Relaxed structures: CuInCr4S8

In CuInCr4S8, one S atom in 16 (next to 3 Cr and 1 In) was replaced by P, Cl or As. All runs used one cell of 28 atoms, in which the atoms and the lattice relaxed.

CuInCr4S8 (F-43m), spin-polarized, relaxed in r2SCAN:
{"group": "F-43m", "cell": {"a": 10.098}, "sites": [["Cr", "16e", 0.1293, 0.1293, 0.3707], ["Cu", "4a", 0, 0, 0], ["In", "4d", 0.25, 0.25, 0.75], ["S", "16e", 0.1107, 0.1107, 0.6107], ["S", "16e", 0.1335, 0.1335, 0.1335]]}

P substituting for S (next to 3 Cr and 1 In) in CuInCr4S8 (F-43m), 1 in 16, spin-polarized, relaxed in r2SCAN:
28
Lattice="0 -5.0258 -5.0258 0.023 -5.0603 5.0603 -10.1037 0.023 -0.023" pbc="T T T"
S -3.939 -3.898 -3.917
In -2.51 -2.518 -2.508
S -3.696 -6.376 -1.334
Cr -1.293 -6.343 -1.287
Cr -8.778 -3.718 -1.308
S -6.405 -3.722 -1.304
S -8.987 -6.123 -1.139
S -1.104 -3.921 -1.105
S -3.939 -1.109 -1.127
Cu -5.044 -5.027 0.001
S -1.104 -6.159 1.133
S -8.987 -3.887 1.097
S -6.186 -1.091 1.091
Cr -6.338 -8.762 1.322
S -8.732 -8.711 1.349
S -6.392 -6.362 1.336
Cr -8.785 -6.309 1.283
Cr -1.293 -3.739 1.317
Cr -3.768 -1.293 1.293
S -1.354 -1.344 1.344
S -3.696 -3.692 1.35
In -7.516 -2.557 2.557
S -8.732 -6.374 3.685
Cr -6.338 -6.347 3.736
Cr -3.747 -3.749 3.749
S -1.296 -3.703 3.703
P -6.121 -3.966 3.966
Cu -10.078 -5.03 5.03

P substituting for S (next to 3 Cr and 1 In) in CuInCr4S8 (F-43m), 1 in 16, spin-polarized, relaxed in PBEsol:
28
Lattice="0 -4.9353 -4.9353 0.0293 -4.9981 4.9981 -9.9708 0.0293 -0.0293" pbc="T T T"
Cr -6.286 -3.6 -3.637
In -2.46 -2.478 -2.457
S -3.646 -6.271 -1.307
Cr -1.275 -6.246 -1.251
Cr -8.648 -3.654 -1.282
S -6.316 -3.674 -1.261
Cr -6.286 -1.298 -1.335
S -8.877 -6.013 -1.103
S -1.059 -3.876 -1.059
Cu -4.953 -4.954 0.019
S -6.103 -1.043 1.043
S -3.884 -8.822 1.135
S -1.069 -6.053 1.118
S -8.877 -3.832 1.077
S -8.613 -8.575 1.35
Cr -8.669 -6.206 1.27
S -6.309 -6.248 1.313
Cr -1.275 -3.684 1.311
S -3.646 -3.628 1.336
Cr -3.726 -1.264 1.264
S -1.347 -1.321 1.321
In -7.384 -2.526 2.526
S -8.613 -6.285 3.639
Cr -3.691 -3.695 3.695
S -1.28 -3.662 3.662
S -3.884 -6.07 3.887
P -6.022 -3.953 3.953
Cu 0.03 -4.996 4.996

Cl substituting for S (next to 3 Cr and 1 In) in CuInCr4S8 (F-43m), 1 in 16, spin-polarized, relaxed in r2SCAN:
28
Lattice="0 -5.0829 -5.0829 -0.029 -5.0562 5.0562 -10.1256 -0.029 0.029" pbc="T T T"
S -8.765 -3.77 -3.678
Cr -6.362 -3.777 -3.666
S -3.714 -6.442 -1.365
Cr -1.32 -6.387 -1.311
Cr -8.837 -3.804 -1.278
S -6.422 -3.793 -1.29
S -8.765 -1.405 -1.313
Cr -6.362 -1.417 -1.306
S -9.033 -6.219 -1.075
S -1.14 -3.958 -1.125
Cu -5.045 -5.11 0.027
Cu -10.108 -0.052 0.052
S -3.976 -9.021 1.094
S -1.137 -6.199 1.116
S -9.033 -4.008 1.136
S -6.162 -1.098 1.098
Cr -8.837 -6.43 1.347
Cr -1.32 -3.771 1.304
Cr -3.742 -1.312 1.312
S -6.437 -6.445 1.362
S -3.714 -3.718 1.359
S -1.344 -1.366 1.366
In -7.757 -2.377 2.377
In -2.575 -7.598 2.516
S -1.335 -3.716 3.716
Cr -3.699 -3.755 3.755
S -3.976 -6.177 3.938
Cl -6.282 -3.856 3.856

Cl substituting for S (next to 3 Cr and 1 In) in CuInCr4S8 (F-43m), 1 in 16, spin-polarized, relaxed in PBEsol:
28
Lattice="0 -5.0063 -5.0063 -0.0383 -4.969 4.969 -9.9679 -0.0383 0.0383" pbc="T T T"
S -8.625 -3.728 -3.615
Cr -6.261 -3.735 -3.638
S -3.662 -6.344 -1.341
Cr -1.297 -6.287 -1.288
S -6.317 -3.698 -1.308
S -8.625 -1.391 -1.278
Cr -6.261 -1.368 -1.271
Cr -8.702 -3.758 -1.248
S -1.108 -3.913 -1.093
S -8.912 -6.11 -1.024
Cu -4.977 -5.021 0.015
Cu -9.952 -0.066 0.066
S -3.937 -8.897 1.057
S -1.104 -6.089 1.083
S -8.912 -3.983 1.104
S -6.038 -1.074 1.074
Cr -8.704 -6.336 1.33
S -6.336 -6.346 1.34
S -3.662 -3.665 1.337
Cr -1.297 -3.719 1.281
Cr -3.683 -1.295 1.295
S -1.321 -1.348 1.348
In -7.667 -2.33 2.33
In -2.547 -7.473 2.467
Cr -3.666 -3.699 3.699
S -1.343 -3.658 3.658
Cl -6.18 -3.818 3.818
S -3.937 -6.063 3.891

As substituting for S (next to 3 Cr and 1 In) in CuInCr4S8 (F-43m), 1 in 16, spin-polarized, relaxed in r2SCAN:
28
Lattice="0 -5.0309 -5.0309 0.0221 -5.0769 5.0769 -10.1426 0.022 -0.022" pbc="T T T"
S -3.952 -3.902 -3.915
Cr -6.382 -3.699 -3.69
In -2.514 -2.518 -2.513
S -3.7 -6.393 -1.329
Cr -1.3 -6.35 -1.282
S -6.441 -3.756 -1.275
Cr -8.827 -3.729 -1.302
Cr -6.382 -1.34 -1.332
S -9.039 -6.126 -1.126
S -1.115 -3.926 -1.105
S -3.952 -1.116 -1.129
Cu -5.051 -5.051 0.02
S -1.106 -6.175 1.144
S -9.039 -3.904 1.095
S -6.2 -1.078 1.078
Cr -8.82 -6.331 1.3
Cr -1.3 -3.749 1.32
Cr -3.775 -1.299 1.299
S -1.36 -1.349 1.349
S -8.76 -8.735 1.373
S -6.421 -6.382 1.351
S -3.7 -3.702 1.362
In -7.604 -2.501 2.501
S -8.76 -6.404 3.704
S -1.282 -3.712 3.712
Cr -3.717 -3.764 3.764
As -6.172 -3.949 3.949
Cu -10.109 -5.051 5.051

As substituting for S (next to 3 Cr and 1 In) in CuInCr4S8 (F-43m), 1 in 16, spin-polarized, relaxed in PBEsol:
28
Lattice="0 -4.9382 -4.9382 0.0243 -5.0141 5.0141 -10.0157 0.0243 -0.0243" pbc="T T T"
Cr -6.307 -3.593 -3.579
In -2.467 -2.479 -2.459
S -3.654 -6.288 -1.301
Cr -8.708 -3.671 -1.267
Cr -6.307 -1.359 -1.345
Cr -1.285 -6.254 -1.243
S -6.362 -3.711 -1.227
S -8.94 -6.022 -1.082
S -1.074 -3.882 -1.057
Cu -4.959 -4.979 0.041
Cu -9.999 0.021 -0.021
S -6.12 -1.025 1.025
S -1.074 -6.07 1.132
S -8.94 -3.856 1.084
S -3.905 -8.839 1.154
S -6.346 -6.267 1.329
Cr -8.713 -6.231 1.293
Cr -1.285 -3.695 1.316
S -3.654 -3.638 1.349
Cr -3.737 -1.268 1.268
S -1.353 -1.328 1.328
S -8.647 -8.602 1.383
In -7.481 -2.463 2.463
S -8.647 -6.321 3.664
Cr -3.663 -3.712 3.712
S -1.267 -3.673 3.673
S -3.905 -6.092 3.9
As -6.085 -3.932 3.932
